Relaxed point defects in Ca3MnN3 (R-3)

Each is one defect in a periodic cell, named by the atoms that it adds and removes. Nearby atoms may have rearranged, and its site needn't be the most stable one. Unless it was free, the lattice is the bulk crystal's, which may come from another functional.

One interstitial He atom (Ca24HeMn8N24, net moment 24 μB), relaxed in r2SCAN with the lattice free:
57
Lattice="-0.0002 0 9.2861 -9.0622 5.2323 -3.0951 -9.062 -5.2318 3.0956" pbc="T T T"
Mn -9.082 5.209 -1.766
N -10.242 3.893 -1.381
Ca -6.025 0.838 -0.049
Ca -15.102 0.862 -0.039
Ca -11.362 2.178 -0.039
Ca -8.3 2.966 -0.025
Mn -9.087 -0.01 1.307
N -13.059 0.929 1.399
N -4.008 0.916 1.377
N -6.298 2.963 1.396
He -9.091 5.197 1.537
N -10.262 -1.331 1.695
N -16.424 -0.369 1.714
N -7.364 -0.375 1.674
N -9.635 1.674 1.677
Mn -13.605 2.604 1.765
Mn -4.565 2.594 1.766
Ca -5.334 -0.484 3.047
Ca -11.37 -3.062 3.057
Ca -8.327 -2.178 3.111
Ca -14.381 -0.482 3.057
Ca -11.339 0.376 3.122
Ca -2.354 0.421 3.07
Ca -7.597 1.72 3.112
Ca -10.634 3.409 3.098
Mn -13.621 2.582 4.402
Mn -4.538 2.591 4.402
N -6.274 -2.271 4.473
N -12.448 -1.326 4.494
N -3.358 -1.312 4.491
N -8.523 3.546 4.454
N -9.642 -3.592 4.809
N -14.806 1.266 4.772
N -5.716 1.28 4.769
N -11.89 2.225 4.791
Mn -9.082 5.209 4.838
Ca -6.825 -0.422 6.142
Ca -7.531 -3.456 6.166
Ca -10.567 -1.766 6.152
Ca -15.81 -0.466 6.194
Ca -12.831 0.438 6.217
Ca -3.784 0.436 6.207
Ca -9.837 2.132 6.152
Ca -6.794 3.016 6.206
N -1.74 0.323 7.549
N -8.529 -1.72 7.587
N -10.801 0.329 7.589
N -7.902 1.285 7.568
N -11.866 -3.009 7.868
N -14.157 -0.962 7.886
N -5.105 -0.975 7.864
Mn -9.077 -0.035 7.956
Ca -9.864 -3.012 9.289
Ca -6.803 -2.225 9.302
Ca -12.139 -0.884 9.312
Ca -3.063 -0.908 9.302
N -7.922 -3.938 10.645
